Relaxed structures from a DFT study of the etch step (*O)3Si(OH) + HF(g) → (*O)3SiF + H2O(g) (HF replacing OH) on amorphous SiO2 with 1.4 free OH per nm²

They can include metastable forms, forms that only their symmetry keeps from distorting, and reference structures, such as a clean host or a free molecule. Many lattices were held, and may come from another functional. Learned potentials proposed many of the starting structures, and made any amorphous part.

A slab (1 F, 9 H, 58 O and 29 Si atoms), relaxed in r2SCAN+rVV10 with the first 34 atoms held:
97
Lattice="12.0481 0 0 -0.1842 12.0409 0 0 0 25" pbc="T T F"
H 6.495 8.504 6
H 1.397 2.37 6.221
H 5.891 4.253 6.189
H 11.44 11.547 6.235
O 0.269 11.591 6.618
O 0.771 2.226 6.933
O 8.161 3.645 7.092
H 10.633 4.226 7.212
Si 6.606 3.958 7.436
Si 6.571 8.685 7.449
Si 0.771 0.764 7.654
O 7.192 10.182 7.744
H 2.94 4.14 7.884
Si 9.444 3.98 8.027
O 5.941 2.668 8.148
O 7.549 7.546 8.092
O 5.076 8.57 8.086
O 2.237 0.405 8.21
O 6.488 5.182 8.481
O 9.145 0.083 8.704
O 11.695 0.874 8.784
O 9.067 5.368 8.81
O 3.884 10.753 8.875
O 9.703 2.679 8.951
Si 7.654 6.183 8.968
Si 7.948 10.878 9.001
Si 3.326 0.06 9.347
Si 10.2 1.178 9.301
Si 4.285 9.267 9.312
O 8.806 9.659 9.647
O 2.968 8.441 9.835
O 6.863 11.426 10.101
O 5.329 9.28 10.562
O 2.308 11.819 10.685
Si 2.976 4.293 9.353
O 3.068 5.886 9.518
Si 5.338 2.507 9.634
O 4.485 1.142 9.652
O 4.331 3.698 10.007
O 1.741 3.64 10.201
O 6.587 2.653 10.648
O 7.386 6.396 10.554
Si 2.863 7.04 10.601
O 10.469 1.083 10.871
O 1.405 6.799 11.27
Si 9.104 9.527 11.284
O 9.167 3.256 11.528
Si 7.737 2.516 11.749
O 4.096 7.119 11.666
O 10.515 10.173 11.741
Si 7.07 11.624 11.681
O 8.12 0.94 11.839
Si 1.371 3.323 11.762
O 9.018 7.986 11.761
Si 10.454 2.31 11.917
O 11.81 3.17 11.882
Si 7.745 7.009 12.009
Si 5.053 8.417 11.952
O 7.939 10.331 12.085
Si 2.025 0.292 12.161
O 2.092 1.934 12.229
O 6.449 7.85 12.531
O 0.31 11.914 12.497
O 5.786 11.938 12.635
O 1.792 4.63 12.673
Si 1.211 6.168 12.756
O 4.32 9.383 13.013
Si 11.329 10.765 13.023
O 8.072 5.881 13.139
O 7.228 2.968 13.19
O 10.194 1.631 13.34
O 11.746 6.112 13.343
O 2.824 11.637 13.254
O 0.224 9.564 13.571
O 1.948 7.309 13.68
Si 3.611 10.436 14.019
Si 9.334 0.539 14.235
O 10.273 11.369 14.153
Si 6.257 0.086 14.269
O 7.694 11.749 14.294
Si 1.201 8.58 14.417
Si 8.306 5.66 14.742
Si 7.524 2.64 14.753
F 8.737 8.915 14.811
Si 11.438 6.335 14.948
O 2.478 9.554 14.87
O 4.857 11.173 14.859
O 6.239 1.583 14.988
O 9.837 6.05 15.123
H 8.185 8.255 15.198
O 8.817 1.761 15.265
O 7.793 4.18 15.28
O 0.101 7.772 15.369
H 6.483 6.734 15.54
O 7.442 6.781 15.578
O 0.175 5.249 15.865
H 11.821 4.382 15.964

A slab (1 F, 9 H, 58 O and 29 Si atoms), relaxed in r2SCAN+rVV10 with the first 34 atoms held:
97
Lattice="12.0481 0 0 -0.1842 12.0409 0 0 0 25" pbc="T T F"
H 6.495 8.504 6
H 1.397 2.37 6.221
H 5.891 4.253 6.189
H 11.44 11.547 6.235
O 0.269 11.591 6.618
O 0.771 2.226 6.933
O 8.161 3.645 7.092
H 10.633 4.226 7.212
Si 6.606 3.958 7.436
Si 6.571 8.685 7.449
Si 0.771 0.764 7.654
O 7.192 10.182 7.744
H 2.94 4.14 7.884
Si 9.444 3.98 8.027
O 5.941 2.668 8.148
O 7.549 7.546 8.092
O 5.076 8.57 8.086
O 2.237 0.405 8.21
O 6.488 5.182 8.481
O 9.145 0.083 8.704
O 11.695 0.874 8.784
O 9.067 5.368 8.81
O 3.884 10.753 8.875
O 9.703 2.679 8.951
Si 7.654 6.183 8.968
Si 7.948 10.878 9.001
Si 3.326 0.06 9.347
Si 10.2 1.178 9.301
Si 4.285 9.267 9.312
O 8.806 9.659 9.647
O 2.968 8.441 9.835
O 6.863 11.426 10.101
O 5.329 9.28 10.562
O 2.308 11.819 10.685
Si 3.075 4.281 9.36
O 3.169 5.877 9.507
O 4.48 1.13 9.64
Si 5.384 2.449 9.63
O 4.437 3.684 10.036
O 1.841 3.633 10.202
O 6.722 2.345 10.535
O 7.362 6.396 10.556
Si 2.873 7.022 10.579
O 10.385 1.067 10.877
O 1.406 6.749 11.202
Si 9.102 9.479 11.261
O 9.143 3.206 11.598
O 10.541 10.099 11.62
O 11.813 3.19 11.725
Si 1.379 3.331 11.739
O 4.091 7.113 11.663
Si 7.044 11.565 11.706
Si 7.719 2.476 11.773
O 8.985 7.956 11.784
Si 10.491 2.305 11.929
Si 5.008 8.43 11.945
Si 7.719 6.959 12.035
Si 1.977 0.292 12.144
O 7.945 10.292 12.08
O 8.153 0.871 12.171
O 2.056 1.93 12.234
O 0.252 11.913 12.413
O 6.421 7.886 12.547
O 5.725 11.87 12.592
O 1.753 4.633 12.669
Si 1.159 6.171 12.708
Si 11.25 10.778 12.923
O 6.918 3.064 13
O 4.258 9.37 13.01
O 7.918 5.902 13.22
O 11.684 6.133 13.246
O 2.744 11.62 13.248
O 10.363 1.633 13.356
O 1.871 7.348 13.604
O 0.136 9.617 13.569
Si 9.134 0.587 13.931
O 10.032 11.336 13.884
Si 3.518 10.418 14.014
H 6.44 7.495 14.145
Si 6.152 0.058 14.253
Si 1.104 8.588 14.373
O 7.553 11.678 14.382
Si 7.242 2.738 14.571
O 6.033 1.602 14.832
Si 11.275 6.369 14.838
O 4.759 11.143 14.848
O 8.588 1.88 14.853
O 9.672 6.269 14.905
O 2.391 9.538 14.853
Si 8.075 5.776 14.951
O 6.679 6.991 14.969
O 7.47 4.222 15.167
O 0.007 7.767 15.295
O 11.962 5.229 15.768
H 6.569 7.472 15.799
H 11.484 4.405 15.889
F 8.002 6.076 16.57

A slab (1 F, 9 H, 58 O and 29 Si atoms), relaxed in r2SCAN+rVV10 with the first 34 atoms held:
97
Lattice="12.0481 0 0 -0.1842 12.0409 0 0 0 25" pbc="T T F"
H 6.495 8.504 6
H 1.397 2.37 6.221
H 5.891 4.253 6.189
H 11.44 11.547 6.235
O 0.269 11.591 6.618
O 0.771 2.226 6.933
O 8.161 3.645 7.092
H 10.633 4.226 7.212
Si 6.606 3.958 7.436
Si 6.571 8.685 7.449
Si 0.771 0.764 7.654
O 7.192 10.182 7.744
H 2.94 4.14 7.884
Si 9.444 3.98 8.027
O 5.941 2.668 8.148
O 7.549 7.546 8.092
O 5.076 8.57 8.086
O 2.237 0.405 8.21
O 6.488 5.182 8.481
O 9.145 0.083 8.704
O 11.695 0.874 8.784
O 9.067 5.368 8.81
O 3.884 10.753 8.875
O 9.703 2.679 8.951
Si 7.654 6.183 8.968
Si 7.948 10.878 9.001
Si 3.326 0.06 9.347
Si 10.2 1.178 9.301
Si 4.285 9.267 9.312
O 8.806 9.659 9.647
O 2.968 8.441 9.835
O 6.863 11.426 10.101
O 5.329 9.28 10.562
O 2.308 11.819 10.685
Si 3.049 4.282 9.36
O 3.122 5.877 9.526
O 4.477 1.138 9.642
Si 5.374 2.466 9.634
O 4.417 3.697 10.027
O 1.822 3.615 10.199
O 7.365 6.402 10.546
O 6.682 2.417 10.585
Si 2.859 7.033 10.595
O 10.4 1.056 10.875
O 1.393 6.775 11.237
Si 9.115 9.497 11.259
O 9.157 3.204 11.578
O 10.554 10.112 11.631
Si 1.38 3.314 11.742
O 4.087 7.108 11.674
Si 7.05 11.575 11.704
Si 7.729 2.482 11.788
O 11.815 3.173 11.76
O 9.006 7.97 11.769
Si 10.486 2.29 11.926
Si 7.711 7.012 12.006
Si 5.03 8.427 11.957
O 8.142 0.883 12.131
O 7.964 10.31 12.078
Si 1.993 0.282 12.154
O 2.066 1.921 12.24
O 0.271 11.899 12.441
O 6.437 7.886 12.516
O 5.735 11.87 12.604
O 1.761 4.626 12.661
Si 1.153 6.155 12.727
Si 11.275 10.757 12.943
O 4.247 9.369 12.997
O 7.039 3.072 13.084
O 8.034 5.891 13.121
H 4.67 5.538 13.251
O 11.682 6.09 13.298
O 2.756 11.613 13.259
O 10.337 1.614 13.354
O 0.145 9.574 13.573
O 1.874 7.305 13.651
O 10.085 11.313 13.941
Si 9.179 0.545 13.996
Si 3.536 10.408 14.021
O 5.089 5.232 14.064
Si 6.178 0.043 14.261
Si 1.116 8.567 14.398
O 7.583 11.657 14.361
Si 7.341 2.693 14.64
Si 8.199 5.656 14.723
H 4.679 5.765 14.754
O 6.104 1.584 14.872
Si 11.35 6.302 14.907
O 2.4 9.525 14.86
O 4.772 11.145 14.853
O 8.659 1.804 14.973
O 9.748 6.048 15.09
O 7.696 4.179 15.246
O 0.01 7.745 15.327
F 7.322 6.698 15.514
O 0.092 5.212 15.812
H 11.735 4.348 15.924

A slab (1 F, 9 H, 58 O and 29 Si atoms), relaxed in r2SCAN+rVV10 with the first 34 atoms held:
97
Lattice="12.0481 0 0 -0.1842 12.0409 0 0 0 25" pbc="T T F"
H 6.495 8.504 6
H 1.397 2.37 6.221
H 5.891 4.253 6.189
H 11.44 11.547 6.235
O 0.269 11.591 6.618
O 0.771 2.226 6.933
O 8.161 3.645 7.092
H 10.633 4.226 7.212
Si 6.606 3.958 7.436
Si 6.571 8.685 7.449
Si 0.771 0.764 7.654
O 7.192 10.182 7.744
H 2.94 4.14 7.884
Si 9.444 3.98 8.027
O 5.941 2.668 8.148
O 7.549 7.546 8.092
O 5.076 8.57 8.086
O 2.237 0.405 8.21
O 6.488 5.182 8.481
O 9.145 0.083 8.704
O 11.695 0.874 8.784
O 9.067 5.368 8.81
O 3.884 10.753 8.875
O 9.703 2.679 8.951
Si 7.654 6.183 8.968
Si 7.948 10.878 9.001
Si 3.326 0.06 9.347
Si 10.2 1.178 9.301
Si 4.285 9.267 9.312
O 8.806 9.659 9.647
O 2.968 8.441 9.835
O 6.863 11.426 10.101
O 5.329 9.28 10.562
O 2.308 11.819 10.685
Si 2.976 4.293 9.353
O 3.067 5.886 9.519
Si 5.339 2.507 9.633
O 4.485 1.142 9.652
O 4.332 3.698 10.007
O 1.742 3.638 10.202
O 6.588 2.652 10.648
O 7.384 6.393 10.554
Si 2.863 7.04 10.602
O 10.47 1.083 10.871
O 1.405 6.799 11.272
Si 9.105 9.527 11.284
O 9.168 3.256 11.528
Si 7.738 2.517 11.749
O 4.096 7.12 11.667
O 10.515 10.172 11.744
Si 7.071 11.624 11.681
O 8.121 0.94 11.84
Si 1.372 3.323 11.763
O 9.019 7.983 11.751
Si 10.455 2.31 11.916
O 11.811 3.17 11.883
Si 7.747 7.009 12.007
Si 5.054 8.417 11.952
O 7.938 10.33 12.084
Si 2.025 0.291 12.162
O 2.092 1.933 12.23
O 6.45 7.848 12.53
O 0.31 11.912 12.498
O 5.788 11.937 12.635
O 1.795 4.629 12.673
Si 1.214 6.167 12.759
O 4.325 9.381 13.017
Si 11.329 10.764 13.026
O 8.076 5.88 13.136
O 7.228 2.97 13.189
O 10.194 1.631 13.34
O 11.75 6.107 13.348
O 2.825 11.635 13.253
O 0.224 9.563 13.575
O 1.95 7.309 13.682
Si 3.613 10.435 14.021
Si 9.334 0.541 14.235
O 10.274 11.37 14.156
Si 6.258 0.087 14.269
O 7.695 11.748 14.298
Si 1.202 8.579 14.419
Si 8.308 5.661 14.739
F 8.769 8.87 14.69
Si 7.524 2.642 14.753
O 2.48 9.553 14.871
O 4.858 11.173 14.86
O 6.24 1.584 14.988
Si 11.442 6.331 14.953
O 9.841 6.043 15.126
H 8.213 8.246 15.13
O 8.817 1.764 15.264
O 7.791 4.183 15.279
O 0.103 7.771 15.371
H 6.489 6.769 15.491
O 7.447 6.791 15.568
O 0.178 5.248 15.873
H 11.819 4.386 15.983

A slab (1 F, 9 H, 58 O and 29 Si atoms), relaxed in r2SCAN+rVV10 with the first 34 atoms held:
97
Lattice="12.0481 0 0 -0.1842 12.0409 0 0 0 25" pbc="T T F"
H 6.495 8.504 6
H 1.397 2.37 6.221
H 5.891 4.253 6.189
H 11.44 11.547 6.235
O 0.269 11.591 6.618
O 0.771 2.226 6.933
O 8.161 3.645 7.092
H 10.633 4.226 7.212
Si 6.606 3.958 7.436
Si 6.571 8.685 7.449
Si 0.771 0.764 7.654
O 7.192 10.182 7.744
H 2.94 4.14 7.884
Si 9.444 3.98 8.027
O 5.941 2.668 8.148
O 7.549 7.546 8.092
O 5.076 8.57 8.086
O 2.237 0.405 8.21
O 6.488 5.182 8.481
O 9.145 0.083 8.704
O 11.695 0.874 8.784
O 9.067 5.368 8.81
O 3.884 10.753 8.875
O 9.703 2.679 8.951
Si 7.654 6.183 8.968
Si 7.948 10.878 9.001
Si 3.326 0.06 9.347
Si 10.2 1.178 9.301
Si 4.285 9.267 9.312
O 8.806 9.659 9.647
O 2.968 8.441 9.835
O 6.863 11.426 10.101
O 5.329 9.28 10.562
O 2.308 11.819 10.685
Si 2.975 4.294 9.353
O 3.067 5.887 9.518
Si 5.338 2.508 9.634
O 4.485 1.142 9.652
O 4.329 3.698 10.007
O 1.739 3.641 10.201
O 6.586 2.658 10.649
O 7.389 6.396 10.555
Si 2.862 7.04 10.601
O 10.471 1.085 10.871
O 1.405 6.799 11.272
Si 9.104 9.529 11.284
O 9.168 3.258 11.528
Si 7.738 2.518 11.748
O 4.095 7.12 11.666
O 10.516 10.174 11.74
Si 7.071 11.626 11.681
O 8.121 0.942 11.832
Si 1.371 3.324 11.762
O 9.018 7.989 11.767
Si 10.454 2.311 11.917
O 11.81 3.171 11.885
Si 7.743 7.011 12.011
Si 5.052 8.418 11.952
O 7.939 10.333 12.085
Si 2.026 0.293 12.161
O 2.093 1.935 12.228
O 6.447 7.851 12.531
O 0.31 11.916 12.497
O 5.787 11.94 12.634
O 1.795 4.63 12.673
Si 1.214 6.168 12.758
O 4.319 9.385 13.012
Si 11.331 10.766 13.022
O 8.068 5.885 13.143
O 7.231 2.966 13.191
O 10.192 1.631 13.34
O 11.75 6.11 13.348
O 2.824 11.639 13.254
O 0.226 9.564 13.568
O 1.95 7.311 13.681
Si 3.612 10.438 14.02
Si 9.337 0.539 14.237
O 10.275 11.368 14.154
Si 6.259 0.088 14.268
O 7.696 11.752 14.29
Si 1.203 8.582 14.416
Si 8.307 5.66 14.745
Si 7.529 2.638 14.754
F 8.684 8.944 14.874
O 2.479 9.556 14.87
O 4.858 11.175 14.858
O 6.242 1.583 14.99
Si 11.44 6.338 14.951
O 9.838 6.058 15.121
H 8.154 8.256 15.245
O 8.821 1.759 15.269
O 7.799 4.178 15.28
O 0.103 7.775 15.369
H 6.482 6.707 15.576
O 7.441 6.77 15.593
O 0.171 5.253 15.874
H 11.81 4.39 15.98

A slab (1 F, 9 H, 58 O and 29 Si atoms), relaxed in r2SCAN+rVV10 with the first 34 atoms held:
97
Lattice="12.0481 0 0 -0.1842 12.0409 0 0 0 25" pbc="T T F"
H 6.495 8.504 6
H 1.397 2.37 6.221
H 5.891 4.253 6.189
H 11.44 11.547 6.235
O 0.269 11.591 6.618
O 0.771 2.226 6.933
O 8.161 3.645 7.092
H 10.633 4.226 7.212
Si 6.606 3.958 7.436
Si 6.571 8.685 7.449
Si 0.771 0.764 7.654
O 7.192 10.182 7.744
H 2.94 4.14 7.884
Si 9.444 3.98 8.027
O 5.941 2.668 8.148
O 7.549 7.546 8.092
O 5.076 8.57 8.086
O 2.237 0.405 8.21
O 6.488 5.182 8.481
O 9.145 0.083 8.704
O 11.695 0.874 8.784
O 9.067 5.368 8.81
O 3.884 10.753 8.875
O 9.703 2.679 8.951
Si 7.654 6.183 8.968
Si 7.948 10.878 9.001
Si 3.326 0.06 9.347
Si 10.2 1.178 9.301
Si 4.285 9.267 9.312
O 8.806 9.659 9.647
O 2.968 8.441 9.835
O 6.863 11.426 10.101
O 5.329 9.28 10.562
O 2.308 11.819 10.685
Si 2.978 4.293 9.355
O 3.065 5.886 9.524
Si 5.341 2.507 9.635
O 4.485 1.142 9.652
O 4.336 3.7 10.006
O 1.745 3.635 10.202
O 7.383 6.41 10.549
O 6.595 2.645 10.648
Si 2.861 7.041 10.607
O 10.461 1.074 10.87
O 1.407 6.8 11.283
Si 9.112 9.532 11.277
O 9.172 3.246 11.542
O 4.101 7.12 11.666
O 10.527 10.171 11.723
Si 7.069 11.624 11.683
Si 7.736 2.518 11.76
Si 1.374 3.321 11.764
O 9.016 7.999 11.783
O 8.116 0.939 11.862
Si 10.459 2.296 11.923
O 11.813 3.156 11.879
Si 7.737 7.015 12.003
Si 5.047 8.422 11.956
O 7.952 10.337 12.087
Si 2.031 0.294 12.163
O 2.1 1.934 12.23
O 6.455 7.874 12.536
O 0.312 11.92 12.497
O 5.79 11.924 12.643
O 1.79 4.626 12.673
Si 1.209 6.163 12.77
O 4.314 9.386 13.015
Si 11.34 10.762 13.009
O 8.065 5.894 13.128
O 7.222 2.98 13.194
O 10.214 1.596 13.339
O 2.826 11.638 13.256
O 11.746 6.1 13.361
O 0.228 9.557 13.552
O 1.946 7.305 13.691
Si 3.606 10.435 14.028
O 10.255 11.327 14.141
Si 9.331 0.52 14.23
Si 6.258 0.077 14.28
O 7.693 11.711 14.316
Si 1.198 8.577 14.419
Si 8.265 5.671 14.737
Si 7.532 2.642 14.756
O 2.468 9.558 14.869
O 4.856 11.166 14.865
O 6.252 1.575 14.985
Si 11.406 6.346 14.959
O 9.79 6.138 15.101
O 8.819 1.743 15.248
H 7.082 7.527 15.204
O 7.849 4.17 15.28
O 0.079 7.787 15.358
O 7.22 6.638 15.544
O 0.096 5.26 15.905
H 11.685 4.444 16.117
H 7.067 6.654 17.24
F 7.039 6.722 18.176

A slab (1 F, 9 H, 58 O and 29 Si atoms), relaxed in r2SCAN+rVV10 with the first 34 atoms held:
97
Lattice="12.0481 0 0 -0.1842 12.0409 0 0 0 25" pbc="T T F"
H 6.495 8.504 6
H 1.397 2.37 6.221
H 5.891 4.253 6.189
H 11.44 11.547 6.235
O 0.269 11.591 6.618
O 0.771 2.226 6.933
O 8.161 3.645 7.092
H 10.633 4.226 7.212
Si 6.606 3.958 7.436
Si 6.571 8.685 7.449
Si 0.771 0.764 7.654
O 7.192 10.182 7.744
H 2.94 4.14 7.884
Si 9.444 3.98 8.027
O 5.941 2.668 8.148
O 7.549 7.546 8.092
O 5.076 8.57 8.086
O 2.237 0.405 8.21
O 6.488 5.182 8.481
O 9.145 0.083 8.704
O 11.695 0.874 8.784
O 9.067 5.368 8.81
O 3.884 10.753 8.875
O 9.703 2.679 8.951
Si 7.654 6.183 8.968
Si 7.948 10.878 9.001
Si 3.326 0.06 9.347
Si 10.2 1.178 9.301
Si 4.285 9.267 9.312
O 8.806 9.659 9.647
O 2.968 8.441 9.835
O 6.863 11.426 10.101
O 5.329 9.28 10.562
O 2.308 11.819 10.685
Si 2.98 4.296 9.353
O 3.072 5.888 9.521
Si 5.339 2.506 9.633
O 4.486 1.141 9.652
O 4.335 3.698 10.008
O 1.744 3.642 10.199
O 6.595 2.643 10.643
O 7.392 6.405 10.554
Si 2.862 7.042 10.605
O 10.463 1.077 10.871
O 1.401 6.793 11.269
Si 9.109 9.531 11.278
O 9.171 3.252 11.538
O 4.091 7.122 11.672
O 10.525 10.169 11.724
Si 7.069 11.627 11.682
Si 7.737 2.52 11.753
Si 1.373 3.325 11.759
O 9.011 8 11.791
O 8.12 0.942 11.864
Si 10.46 2.303 11.917
O 11.811 3.167 11.875
Si 7.722 7.028 12.009
Si 5.032 8.429 11.961
O 7.955 10.344 12.089
Si 2.031 0.295 12.165
O 2.092 1.936 12.225
O 6.444 7.886 12.522
O 0.311 11.915 12.494
O 5.791 11.938 12.638
O 1.79 4.628 12.674
Si 1.211 6.166 12.759
O 4.275 9.436 12.956
Si 11.336 10.762 13.009
O 8.038 5.902 13.145
O 7.219 2.987 13.186
O 10.217 1.611 13.339
O 2.817 11.659 13.275
O 11.745 6.095 13.354
O 0.207 9.553 13.57
O 1.934 7.313 13.677
Si 3.603 10.438 14.026
O 10.251 11.338 14.137
Si 9.326 0.531 14.218
Si 6.252 0.084 14.274
O 7.69 11.726 14.317
Si 1.202 8.582 14.418
Si 7.529 2.65 14.745
Si 8.288 5.683 14.737
O 2.457 9.571 14.868
O 4.852 11.177 14.861
O 6.249 1.586 14.984
Si 11.435 6.339 14.953
O 9.817 6.116 15.124
F 4.895 7.654 15.14
O 8.818 1.757 15.244
H 5.772 7.312 15.221
O 7.838 4.182 15.273
O 0.091 7.778 15.371
O 7.314 6.749 15.52
H 11.801 4.37 15.949
O 0.131 5.251 15.898
H 7.644 7.114 16.346
